Relaxed structures from a DFT study of Be on Ru's site at the coherent twin boundary on (10-11) in Ru (P63/mmc)

They can include metastable forms and reference structures, such as a clean host or a free molecule. Learned potentials proposed many of the starting structures, and made any amorphous part.

A guest at one site (BeRu251), relaxed in r2SCAN:
252
Lattice="0 -9.7272 0 9.465 4.8636 0 0 0 37.0777" pbc="T T T"
Ru -0.001 -4.648 0.813
Ru 2.705 -4.648 0.813
Ru 5.407 -4.648 0.813
Ru 8.114 -4.647 0.814
Ru 1.352 0.217 0.814
Ru 4.056 0.216 0.814
Ru 6.762 0.216 0.813
Ru 0 -7.267 1.153
Ru 2.705 -7.267 1.153
Ru 1.352 -2.402 1.156
Ru 4.056 -2.404 1.157
Ru 6.761 -2.403 1.155
Ru 5.408 2.461 1.155
Ru 8.114 2.459 1.157
Ru 1.352 -5.776 2.859
Ru 4.055 -5.773 2.869
Ru 6.761 -5.772 2.863
Ru 0 -0.909 2.863
Ru 2.704 -0.909 2.863
Ru 5.409 -0.909 2.863
Ru 8.115 -0.91 2.869
Ru 1.352 -8.388 3.215
Ru 0.002 -3.532 3.208
Ru 2.703 -3.532 3.208
Ru 5.408 -3.528 3.208
Ru 8.113 -3.533 3.212
Ru 4.056 1.33 3.212
Ru 6.762 1.335 3.208
Ru 0.006 -6.909 4.936
Ru 2.699 -6.909 4.936
Ru 5.408 -6.912 4.929
Ru 1.352 -2.043 4.929
Ru 4.054 -2.038 4.929
Ru 6.761 -2.049 4.929
Ru 8.115 2.826 4.929
Ru 6.759 -4.66 5.247
Ru 5.41 0.203 5.247
Ru 0.005 -9.519 5.257
Ru 1.352 -4.656 5.256
Ru 4.042 -4.671 5.268
Ru 2.699 0.208 5.257
Ru 8.128 0.193 5.268
Ru 8.118 -3.167 6.945
Ru 4.051 1.697 6.945
Ru 1.352 -8.036 7.017
Ru 0.004 -3.17 6.951
Ru 2.7 -3.17 6.951
Ru 5.411 -3.177 6.95
Ru 6.758 1.687 6.95
Ru 2.708 -5.752 7.338
Ru 5.408 -5.754 7.337
Ru 4.062 -0.898 7.323
Ru 6.761 -0.89 7.337
Ru 9.461 -0.889 7.338
Ru 8.107 3.966 7.323
Ru 1.352 -0.866 7.354
Ru 0.054 -9.171 9.217
Be 1.352 -6.879 9.217
Ru 4.025 -6.947 9.217
Ru 1.352 -4.307 9.217
Ru 4.059 -4.322 9.217
Ru 6.76 -4.316 9.217
Ru 2.714 -2.073 9.217
Ru 5.418 -2.071 9.217
Ru 8.144 -2.083 9.217
Ru 5.41 0.547 9.217
Ru 8.11 0.541 9.217
Ru 2.65 0.556 9.217
Ru 6.751 2.793 9.217
Ru 9.455 2.79 9.217
Ru 2.708 -5.752 11.096
Ru 5.408 -5.754 11.096
Ru 1.352 -0.866 11.079
Ru 4.062 -0.898 11.11
Ru 6.761 -0.89 11.096
Ru 9.461 -0.889 11.096
Ru 8.107 3.966 11.11
Ru 1.352 -8.036 11.417
Ru 0.004 -3.17 11.482
Ru 2.7 -3.17 11.482
Ru 5.411 -3.177 11.483
Ru 8.118 -3.167 11.488
Ru 4.051 1.697 11.488
Ru 6.758 1.687 11.483
Ru 0.005 -9.519 13.176
Ru 1.352 -4.656 13.178
Ru 4.042 -4.671 13.165
Ru 6.759 -4.66 13.186
Ru 2.699 0.208 13.176
Ru 5.41 0.203 13.186
Ru 8.128 0.193 13.165
Ru 0.006 -6.909 13.498
Ru 2.699 -6.909 13.498
Ru 5.408 -6.912 13.505
Ru 1.352 -2.043 13.505
Ru 4.054 -2.038 13.504
Ru 6.761 -2.049 13.505
Ru 8.115 2.826 13.504
Ru 1.352 -8.388 15.218
Ru 0.002 -3.532 15.225
Ru 2.703 -3.532 15.225
Ru 5.408 -3.528 15.225
Ru 8.113 -3.533 15.222
Ru 4.056 1.33 15.222
Ru 6.762 1.335 15.225
Ru 1.352 -5.776 15.574
Ru 4.055 -5.773 15.564
Ru 6.761 -5.772 15.571
Ru 0 -0.909 15.57
Ru 2.704 -0.909 15.57
Ru 5.409 -0.909 15.571
Ru 8.115 -0.91 15.564
Ru 0 -7.267 17.281
Ru 2.705 -7.267 17.281
Ru 1.352 -2.402 17.278
Ru 4.056 -2.404 17.277
Ru 6.761 -2.403 17.279
Ru 5.408 2.461 17.279
Ru 8.114 2.459 17.277
Ru -0.001 -4.648 17.62
Ru 2.705 -4.648 17.62
Ru 5.407 -4.648 17.62
Ru 8.114 -4.647 17.62
Ru 1.352 0.217 17.619
Ru 4.056 0.216 17.62
Ru 6.762 0.216 17.62
Ru 1.352 -6.138 19.335
Ru 4.057 -6.138 19.334
Ru 6.761 -6.138 19.336
Ru 0.001 -1.274 19.336
Ru 2.704 -1.274 19.336
Ru 5.409 -1.274 19.336
Ru 8.112 -1.274 19.334
Ru -0.001 -8.383 19.677
Ru 1.352 -3.519 19.675
Ru 4.056 -3.519 19.675
Ru 6.761 -3.518 19.677
Ru 2.705 1.344 19.677
Ru 5.409 1.345 19.677
Ru 8.113 1.345 19.675
Ru 0 -5.013 21.386
Ru 2.704 -5.013 21.386
Ru 5.408 -5.014 21.385
Ru 8.112 -5.014 21.384
Ru 1.352 -0.15 21.385
Ru 4.057 -0.15 21.384
Ru 6.761 -0.15 21.385
Ru 1.352 -7.255 21.732
Ru 4.056 -7.256 21.731
Ru 0 -2.392 21.733
Ru 2.704 -2.392 21.733
Ru 5.409 -2.392 21.732
Ru 8.113 -2.393 21.731
Ru 6.761 2.471 21.732
Ru 0 -8.741 23.455
Ru 1.352 -3.879 23.454
Ru 4.056 -3.878 23.455
Ru 6.761 -3.878 23.455
Ru 2.704 0.986 23.455
Ru 5.408 0.985 23.455
Ru 8.113 0.985 23.455
Ru 0 -6.124 23.775
Ru 2.704 -6.124 23.775
Ru 5.409 -6.125 23.775
Ru 1.352 -1.261 23.775
Ru 4.056 -1.261 23.775
Ru 6.761 -1.261 23.775
Ru 8.113 3.603 23.775
Ru 1.352 -7.615 25.476
Ru 4.057 -7.615 25.476
Ru 0 -2.751 25.477
Ru 2.704 -2.751 25.477
Ru 5.409 -2.751 25.476
Ru 8.113 -2.751 25.476
Ru 6.761 2.113 25.476
Ru 1.352 -5.036 25.867
Ru 4.056 -5.036 25.867
Ru 6.761 -5.036 25.867
Ru 0 -0.173 25.868
Ru 2.704 -0.173 25.868
Ru 5.409 -0.173 25.867
Ru 8.113 -0.172 25.867
Ru 1.352 -8.706 27.756
Ru 0 -6.465 27.756
Ru 2.704 -6.465 27.756
Ru 5.408 -6.465 27.756
Ru 0 -3.842 27.756
Ru 2.704 -3.842 27.756
Ru 5.409 -3.842 27.756
Ru 8.113 -3.842 27.756
Ru 1.352 -1.602 27.756
Ru 4.056 -1.602 27.756
Ru 6.761 -1.602 27.756
Ru 4.056 1.022 27.756
Ru 6.76 1.022 27.756
Ru 8.113 3.262 27.756
Ru 1.352 -5.036 29.644
Ru 4.056 -5.036 29.644
Ru 6.761 -5.036 29.644
Ru 0 -0.173 29.643
Ru 2.704 -0.173 29.643
Ru 5.409 -0.173 29.644
Ru 8.113 -0.172 29.644
Ru 1.352 -7.615 30.035
Ru 4.057 -7.615 30.035
Ru 0 -2.751 30.034
Ru 2.704 -2.751 30.034
Ru 5.409 -2.751 30.035
Ru 8.113 -2.751 30.035
Ru 6.761 2.113 30.035
Ru 0 -6.124 31.736
Ru 2.704 -6.124 31.736
Ru 5.409 -6.125 31.736
Ru 1.352 -1.261 31.736
Ru 4.056 -1.261 31.736
Ru 6.761 -1.261 31.736
Ru 8.113 3.603 31.736
Ru 0 -8.741 32.056
Ru 1.352 -3.879 32.057
Ru 4.056 -3.878 32.056
Ru 6.761 -3.878 32.056
Ru 2.704 0.986 32.056
Ru 5.408 0.985 32.056
Ru 8.113 0.985 32.056
Ru 1.352 -7.255 33.779
Ru 4.056 -7.256 33.78
Ru 0 -2.392 33.779
Ru 2.704 -2.392 33.779
Ru 5.409 -2.392 33.779
Ru 8.113 -2.393 33.78
Ru 6.761 2.471 33.779
Ru 0 -5.013 34.125
Ru 2.704 -5.013 34.125
Ru 5.408 -5.014 34.126
Ru 8.112 -5.014 34.127
Ru 1.352 -0.15 34.126
Ru 4.057 -0.15 34.127
Ru 6.761 -0.15 34.126
Ru -0.001 -8.383 35.834
Ru 1.352 -3.519 35.836
Ru 4.056 -3.519 35.836
Ru 6.761 -3.518 35.834
Ru 2.705 1.344 35.834
Ru 5.409 1.345 35.834
Ru 8.113 1.345 35.836
Ru 1.352 -6.138 36.176
Ru 4.057 -6.138 36.177
Ru 6.761 -6.138 36.175
Ru 0.001 -1.274 36.175
Ru 2.704 -1.274 36.175
Ru 5.409 -1.274 36.175
Ru 8.112 -1.274 36.177

A guest at one site (BeRu251), relaxed in r2SCAN:
252
Lattice="0 -9.7272 0 9.465 4.8636 0 0 0 37.0777" pbc="T T T"
Ru 0 -4.648 0.805
Ru 2.704 -4.647 0.807
Ru 5.408 -4.648 0.805
Ru 8.112 -4.647 0.804
Ru 1.352 0.216 0.803
Ru 4.057 0.216 0.803
Ru 6.762 0.216 0.804
Ru 0 -7.266 1.145
Ru 2.704 -7.265 1.147
Ru 1.352 -2.404 1.145
Ru 4.056 -2.404 1.145
Ru 6.761 -2.403 1.146
Ru 5.409 2.461 1.145
Ru 8.112 2.46 1.146
Ru 1.35 -5.775 2.85
Ru 4.059 -5.775 2.85
Ru 6.761 -5.773 2.853
Ru 0 -0.911 2.853
Ru 2.704 -0.901 2.855
Ru 5.409 -0.911 2.853
Ru 8.113 -0.909 2.853
Ru 1.35 -8.397 3.195
Ru 0 -3.532 3.198
Ru 2.704 -3.521 3.207
Ru 5.409 -3.532 3.198
Ru 8.115 -3.53 3.203
Ru 4.058 1.331 3.195
Ru 6.759 1.334 3.203
Ru 0.008 -6.913 4.933
Ru 2.704 -6.9 4.915
Ru 5.4 -6.913 4.933
Ru 1.347 -2.044 4.918
Ru 4.061 -2.044 4.918
Ru 6.76 -2.045 4.919
Ru 8.113 2.819 4.919
Ru 1.354 -4.659 5.239
Ru 4.055 -4.659 5.239
Ru 6.758 -4.662 5.244
Ru 9.458 -4.663 5.236
Ru 2.704 0.202 5.239
Ru 5.415 0.201 5.236
Ru 8.116 0.201 5.244
Ru 1.354 -8.036 6.929
Ru 0.002 -3.172 6.941
Ru 2.704 -3.161 6.945
Ru 5.406 -3.172 6.941
Ru 8.115 -3.17 6.944
Ru 4.055 1.692 6.929
Ru 6.758 1.694 6.944
Ru 2.704 -5.75 7.32
Ru 0.002 -5.745 7.343
Ru 5.406 -5.745 7.343
Ru 1.365 -0.898 7.318
Ru 4.044 -0.898 7.318
Ru 6.757 -0.882 7.33
Ru 8.116 3.982 7.33
Ru 0.018 -9.179 9.217
Ru 1.394 -6.96 9.217
Ru 4.015 -6.96 9.217
Ru 1.356 -4.309 9.217
Ru 4.053 -4.309 9.217
Ru 6.785 -4.317 9.217
Ru 0 -2.073 9.217
Ru 5.408 -2.073 9.217
Ru 8.116 -2.075 9.217
Ru 2.704 -2.047 9.217
Ru 5.39 0.548 9.217
Ru 8.088 0.547 9.217
Be 2.704 0.562 9.217
Ru 6.758 2.789 9.217
Ru 2.704 -5.75 11.113
Ru 0.002 -5.745 11.091
Ru 5.406 -5.745 11.091
Ru 1.365 -0.898 11.115
Ru 4.044 -0.898 11.115
Ru 6.757 -0.882 11.104
Ru 8.116 3.982 11.104
Ru 1.354 -8.036 11.505
Ru 0.002 -3.172 11.492
Ru 2.704 -3.161 11.488
Ru 5.406 -3.172 11.492
Ru 8.115 -3.17 11.489
Ru 4.055 1.692 11.505
Ru 6.758 1.694 11.489
Ru 1.354 -4.659 13.195
Ru 4.055 -4.659 13.195
Ru 6.758 -4.662 13.19
Ru 9.458 -4.663 13.197
Ru 2.704 0.202 13.195
Ru 5.415 0.201 13.197
Ru 8.116 0.201 13.19
Ru 0.008 -6.913 13.5
Ru 2.704 -6.9 13.519
Ru 5.4 -6.913 13.5
Ru 1.347 -2.044 13.515
Ru 4.061 -2.044 13.515
Ru 6.76 -2.045 13.515
Ru 8.113 2.819 13.515
Ru 1.35 -8.397 15.238
Ru 0 -3.532 15.235
Ru 2.704 -3.521 15.227
Ru 5.409 -3.532 15.235
Ru 8.115 -3.53 15.231
Ru 4.058 1.331 15.238
Ru 6.759 1.334 15.231
Ru 1.35 -5.775 15.584
Ru 4.059 -5.775 15.584
Ru 6.761 -5.773 15.58
Ru 0 -0.911 15.581
Ru 2.704 -0.901 15.578
Ru 5.409 -0.911 15.581
Ru 8.113 -0.909 15.58
Ru 0 -7.266 17.288
Ru 2.704 -7.265 17.287
Ru 1.352 -2.404 17.288
Ru 4.056 -2.404 17.288
Ru 6.761 -2.403 17.288
Ru 5.409 2.461 17.288
Ru 8.112 2.46 17.288
Ru 0 -4.648 17.628
Ru 2.704 -4.647 17.626
Ru 5.408 -4.648 17.628
Ru 8.112 -4.647 17.629
Ru 1.352 0.216 17.63
Ru 4.057 0.216 17.63
Ru 6.762 0.216 17.629
Ru 1.352 -6.138 19.343
Ru 4.057 -6.138 19.343
Ru 6.761 -6.137 19.343
Ru 0 -1.275 19.343
Ru 2.704 -1.273 19.342
Ru 5.409 -1.275 19.343
Ru 8.113 -1.274 19.343
Ru 0 -8.382 19.683
Ru 1.352 -3.519 19.684
Ru 4.056 -3.519 19.684
Ru 6.761 -3.519 19.684
Ru 2.704 1.345 19.683
Ru 5.409 1.345 19.683
Ru 8.113 1.345 19.684
Ru 0 -5.014 21.391
Ru 2.704 -5.012 21.391
Ru 5.409 -5.014 21.391
Ru 8.113 -5.014 21.391
Ru 1.352 -0.151 21.391
Ru 4.057 -0.151 21.391
Ru 6.76 -0.15 21.391
Ru 1.353 -7.256 21.738
Ru 4.055 -7.256 21.738
Ru 0 -2.392 21.737
Ru 2.704 -2.392 21.737
Ru 5.409 -2.392 21.737
Ru 8.113 -2.392 21.738
Ru 6.761 2.471 21.738
Ru 0 -8.742 23.458
Ru 1.352 -3.878 23.458
Ru 4.056 -3.878 23.458
Ru 6.761 -3.878 23.459
Ru 2.704 0.986 23.459
Ru 5.408 0.986 23.458
Ru 8.113 0.986 23.459
Ru 0 -6.124 23.779
Ru 2.704 -6.125 23.778
Ru 5.409 -6.124 23.779
Ru 1.352 -1.261 23.779
Ru 4.056 -1.261 23.779
Ru 6.761 -1.261 23.779
Ru 8.113 3.603 23.779
Ru 1.352 -7.614 25.478
Ru 4.057 -7.614 25.478
Ru 0 -2.751 25.478
Ru 2.704 -2.751 25.479
Ru 5.408 -2.751 25.478
Ru 8.113 -2.751 25.478
Ru 6.761 2.113 25.478
Ru 1.352 -5.036 25.869
Ru 4.057 -5.036 25.869
Ru 6.761 -5.036 25.869
Ru 0 -0.173 25.869
Ru 2.704 -0.173 25.869
Ru 5.409 -0.173 25.869
Ru 8.113 -0.173 25.869
Ru 1.352 -8.706 27.756
Ru 0 -6.465 27.756
Ru 2.704 -6.466 27.756
Ru 5.408 -6.465 27.756
Ru 0 -3.842 27.756
Ru 2.704 -3.842 27.756
Ru 5.409 -3.842 27.756
Ru 8.113 -3.842 27.756
Ru 1.353 -1.602 27.756
Ru 4.056 -1.602 27.756
Ru 6.761 -1.602 27.756
Ru 4.057 1.022 27.756
Ru 6.76 1.021 27.756
Ru 8.112 3.261 27.756
Ru 1.352 -5.036 29.642
Ru 4.057 -5.036 29.642
Ru 6.761 -5.036 29.642
Ru 0 -0.173 29.643
Ru 2.704 -0.173 29.642
Ru 5.409 -0.173 29.643
Ru 8.113 -0.173 29.642
Ru 1.352 -7.614 30.033
Ru 4.057 -7.614 30.033
Ru 0 -2.751 30.033
Ru 2.704 -2.751 30.032
Ru 5.408 -2.751 30.033
Ru 8.113 -2.751 30.033
Ru 6.761 2.113 30.033
Ru 0 -6.124 31.732
Ru 2.704 -6.125 31.733
Ru 5.409 -6.124 31.732
Ru 1.352 -1.261 31.732
Ru 4.056 -1.261 31.732
Ru 6.761 -1.261 31.732
Ru 8.113 3.603 31.732
Ru 0 -8.742 32.053
Ru 1.352 -3.878 32.053
Ru 4.056 -3.878 32.053
Ru 6.761 -3.878 32.052
Ru 2.704 0.986 32.052
Ru 5.408 0.986 32.053
Ru 8.113 0.986 32.052
Ru 1.353 -7.256 33.773
Ru 4.055 -7.256 33.773
Ru 0 -2.392 33.774
Ru 2.704 -2.392 33.774
Ru 5.409 -2.392 33.774
Ru 8.113 -2.392 33.774
Ru 6.761 2.471 33.774
Ru 0 -5.014 34.12
Ru 2.704 -5.012 34.12
Ru 5.409 -5.014 34.12
Ru 8.113 -5.014 34.12
Ru 1.352 -0.151 34.12
Ru 4.057 -0.151 34.12
Ru 6.76 -0.15 34.12
Ru 0 -8.382 35.828
Ru 1.352 -3.519 35.827
Ru 4.056 -3.519 35.827
Ru 6.761 -3.519 35.827
Ru 2.704 1.345 35.828
Ru 5.409 1.345 35.828
Ru 8.113 1.345 35.827
Ru 1.352 -6.138 36.168
Ru 4.057 -6.138 36.168
Ru 6.761 -6.137 36.168
Ru 0 -1.275 36.168
Ru 2.704 -1.273 36.169
Ru 5.409 -1.275 36.168
Ru 8.113 -1.274 36.168

A guest at one site (BeRu251), relaxed in r2SCAN:
252
Lattice="0 -9.7272 0 9.465 4.8636 0 0 0 37.0777" pbc="T T T"
Ru 0.001 -4.653 0.815
Ru 2.704 -4.654 0.809
Ru 5.407 -4.653 0.815
Ru 8.113 -4.652 0.812
Ru 1.352 0.21 0.81
Ru 4.056 0.21 0.81
Ru 6.76 0.211 0.812
Ru -0.001 -7.273 1.153
Ru 2.704 -7.266 1.156
Ru 1.353 -2.412 1.151
Ru 4.056 -2.412 1.151
Ru 6.758 -2.407 1.153
Ru 5.409 2.455 1.153
Ru 8.115 2.456 1.153
Ru 1.354 -5.78 2.859
Ru 4.055 -5.78 2.859
Ru 6.762 -5.776 2.857
Ru 0.002 -0.911 2.867
Ru 2.704 -0.912 2.857
Ru 5.406 -0.911 2.867
Ru 8.112 -0.912 2.857
Ru 1.352 -8.4 3.206
Ru 0.011 -3.545 3.218
Ru 2.704 -3.527 3.212
Ru 5.397 -3.545 3.218
Ru 8.114 -3.532 3.205
Ru 4.057 1.327 3.206
Ru 6.759 1.331 3.205
Ru 0.001 -6.908 4.931
Ru 2.704 -6.925 4.948
Ru 5.407 -6.908 4.931
Ru 1.357 -2.052 4.927
Ru 4.052 -2.052 4.927
Ru 6.763 -2.048 4.922
Ru 8.111 2.816 4.922
Ru 0 -9.53 5.249
Ru 6.762 -4.663 5.242
Ru 2.704 0.203 5.248
Ru 5.409 0.197 5.249
Ru 8.111 0.201 5.242
Ru 1.355 -4.675 5.263
Ru 4.054 -4.675 5.263
Ru 1.367 -8.036 6.925
Ru 5.413 -3.172 6.938
Ru 8.113 -3.169 6.945
Ru 4.042 1.691 6.925
Ru 6.76 1.695 6.945
Ru 9.46 1.691 6.938
Ru 2.704 -3.183 6.987
Ru 0.011 -5.738 7.33
Be 2.704 -5.699 7.3
Ru 5.397 -5.738 7.33
Ru 1.353 -0.887 7.331
Ru 4.055 -0.887 7.331
Ru 6.78 -0.88 7.328
Ru 8.093 3.983 7.328
Ru 0.005 -9.174 9.211
Ru 1.404 -6.916 9.172
Ru 4.005 -6.916 9.172
Ru 1.362 -4.289 9.239
Ru 4.046 -4.289 9.239
Ru 6.757 -4.321 9.22
Ru 2.704 -2.073 9.222
Ru 5.42 -2.065 9.212
Ru 8.115 -2.078 9.215
Ru 2.704 0.548 9.229
Ru 8.117 0.543 9.22
Ru 5.403 0.553 9.211
Ru 6.759 2.785 9.215
Ru 9.453 2.799 9.212
Ru 0.006 -5.759 11.09
Ru 5.403 -5.759 11.09
Ru 2.704 -5.725 11.09
Ru 1.344 -0.881 11.1
Ru 4.064 -0.881 11.1
Ru 6.756 -0.882 11.101
Ru 8.117 3.982 11.101
Ru 1.352 -8.025 11.464
Ru 0.006 -3.18 11.474
Ru 2.704 -3.16 11.496
Ru 5.403 -3.18 11.474
Ru 8.113 -3.165 11.488
Ru 4.057 1.702 11.464
Ru 6.76 1.699 11.488
Ru 0.001 -9.521 13.185
Ru 1.351 -4.66 13.191
Ru 4.058 -4.66 13.191
Ru 6.757 -4.657 13.183
Ru 2.704 0.222 13.174
Ru 5.407 0.206 13.185
Ru 8.116 0.207 13.183
Ru 0 -6.906 13.504
Ru 2.704 -6.9 13.502
Ru 5.408 -6.906 13.504
Ru 1.351 -2.038 13.511
Ru 4.057 -2.038 13.511
Ru 6.759 -2.039 13.509
Ru 8.114 2.824 13.509
Ru 1.352 -8.388 15.226
Ru 0.001 -3.527 15.229
Ru 2.704 -3.527 15.228
Ru 5.407 -3.527 15.229
Ru 8.111 -3.527 15.227
Ru 4.057 1.339 15.226
Ru 6.762 1.336 15.227
Ru 1.353 -5.77 15.576
Ru 4.056 -5.77 15.576
Ru 6.76 -5.769 15.574
Ru 0.001 -0.904 15.573
Ru 2.704 -0.904 15.57
Ru 5.408 -0.904 15.573
Ru 8.114 -0.905 15.574
Ru 0 -7.265 17.282
Ru 2.704 -7.264 17.283
Ru 1.352 -2.4 17.282
Ru 4.056 -2.4 17.282
Ru 6.761 -2.4 17.283
Ru 5.408 2.462 17.282
Ru 8.113 2.464 17.283
Ru 0 -4.645 17.624
Ru 2.704 -4.646 17.624
Ru 5.409 -4.645 17.624
Ru 8.112 -4.645 17.624
Ru 1.353 0.219 17.624
Ru 4.056 0.219 17.624
Ru 6.761 0.219 17.624
Ru 1.352 -6.136 19.339
Ru 4.057 -6.136 19.339
Ru 6.761 -6.136 19.339
Ru 0 -1.272 19.338
Ru 2.704 -1.271 19.339
Ru 5.409 -1.272 19.338
Ru 8.113 -1.272 19.339
Ru 0 -8.381 19.679
Ru 1.353 -3.517 19.68
Ru 4.056 -3.517 19.68
Ru 6.761 -3.517 19.68
Ru 2.704 1.346 19.679
Ru 5.409 1.346 19.679
Ru 8.113 1.347 19.68
Ru 0 -5.012 21.388
Ru 2.704 -5.012 21.388
Ru 5.408 -5.012 21.388
Ru 8.113 -5.012 21.388
Ru 1.352 -0.149 21.388
Ru 4.056 -0.149 21.388
Ru 6.761 -0.149 21.388
Ru 1.352 -7.255 21.735
Ru 4.056 -7.255 21.735
Ru 0 -2.391 21.734
Ru 2.704 -2.391 21.734
Ru 5.409 -2.391 21.734
Ru 8.113 -2.391 21.735
Ru 6.76 2.473 21.735
Ru 0 -8.741 23.457
Ru 1.352 -3.877 23.457
Ru 4.056 -3.877 23.457
Ru 6.761 -3.877 23.457
Ru 2.704 0.986 23.457
Ru 5.408 0.986 23.457
Ru 8.113 0.986 23.457
Ru 0 -6.124 23.777
Ru 2.704 -6.124 23.777
Ru 5.409 -6.124 23.777
Ru 1.352 -1.26 23.778
Ru 4.056 -1.26 23.778
Ru 6.761 -1.26 23.777
Ru 8.113 3.603 23.777
Ru 1.352 -7.615 25.478
Ru 4.056 -7.615 25.478
Ru 0 -2.751 25.478
Ru 2.704 -2.751 25.478
Ru 5.409 -2.751 25.478
Ru 8.113 -2.751 25.478
Ru 6.761 2.113 25.478
Ru 1.352 -5.036 25.868
Ru 4.056 -5.036 25.868
Ru 6.761 -5.036 25.869
Ru 0 -0.173 25.869
Ru 2.704 -0.173 25.869
Ru 5.408 -0.173 25.869
Ru 8.113 -0.173 25.869
Ru 1.352 -8.707 27.756
Ru 0 -6.467 27.756
Ru 2.704 -6.467 27.756
Ru 5.408 -6.467 27.756
Ru 0 -3.843 27.757
Ru 2.704 -3.843 27.757
Ru 5.408 -3.843 27.757
Ru 8.113 -3.843 27.757
Ru 1.352 -1.603 27.756
Ru 4.057 -1.603 27.756
Ru 6.761 -1.603 27.756
Ru 4.057 1.02 27.756
Ru 6.761 1.021 27.757
Ru 8.113 3.261 27.756
Ru 1.352 -5.038 29.644
Ru 4.056 -5.038 29.644
Ru 6.76 -5.038 29.644
Ru 0 -0.175 29.644
Ru 2.704 -0.175 29.644
Ru 5.409 -0.175 29.644
Ru 8.113 -0.175 29.644
Ru 1.352 -7.616 30.035
Ru 4.056 -7.616 30.035
Ru 0 -2.753 30.036
Ru 2.704 -2.754 30.036
Ru 5.409 -2.753 30.036
Ru 8.113 -2.753 30.035
Ru 6.761 2.11 30.035
Ru 0 -6.127 31.736
Ru 2.704 -6.128 31.736
Ru 5.409 -6.127 31.736
Ru 1.352 -1.263 31.735
Ru 4.057 -1.263 31.735
Ru 6.761 -1.264 31.736
Ru 8.113 3.6 31.736
Ru 0 -8.744 32.056
Ru 1.353 -3.88 32.056
Ru 4.056 -3.88 32.056
Ru 6.761 -3.881 32.056
Ru 2.704 0.982 32.056
Ru 5.409 0.983 32.056
Ru 8.113 0.983 32.056
Ru 1.352 -7.26 33.777
Ru 4.056 -7.26 33.777
Ru 0 -2.396 33.779
Ru 2.704 -2.396 33.779
Ru 5.408 -2.396 33.779
Ru 8.113 -2.395 33.778
Ru 6.761 2.468 33.778
Ru -0.001 -5.017 34.126
Ru 2.704 -5.017 34.125
Ru 5.409 -5.017 34.126
Ru 8.113 -5.017 34.125
Ru 1.352 -0.154 34.125
Ru 4.056 -0.154 34.125
Ru 6.761 -0.154 34.125
Ru 0 -8.386 35.834
Ru 1.351 -3.524 35.833
Ru 4.057 -3.524 35.833
Ru 6.761 -3.523 35.833
Ru 2.704 1.34 35.834
Ru 5.408 1.341 35.834
Ru 8.113 1.34 35.833
Ru 1.352 -6.143 36.174
Ru 4.057 -6.143 36.174
Ru 6.761 -6.142 36.174
Ru 0.001 -1.279 36.176
Ru 2.704 -1.279 36.174
Ru 5.408 -1.279 36.176
Ru 8.113 -1.279 36.174
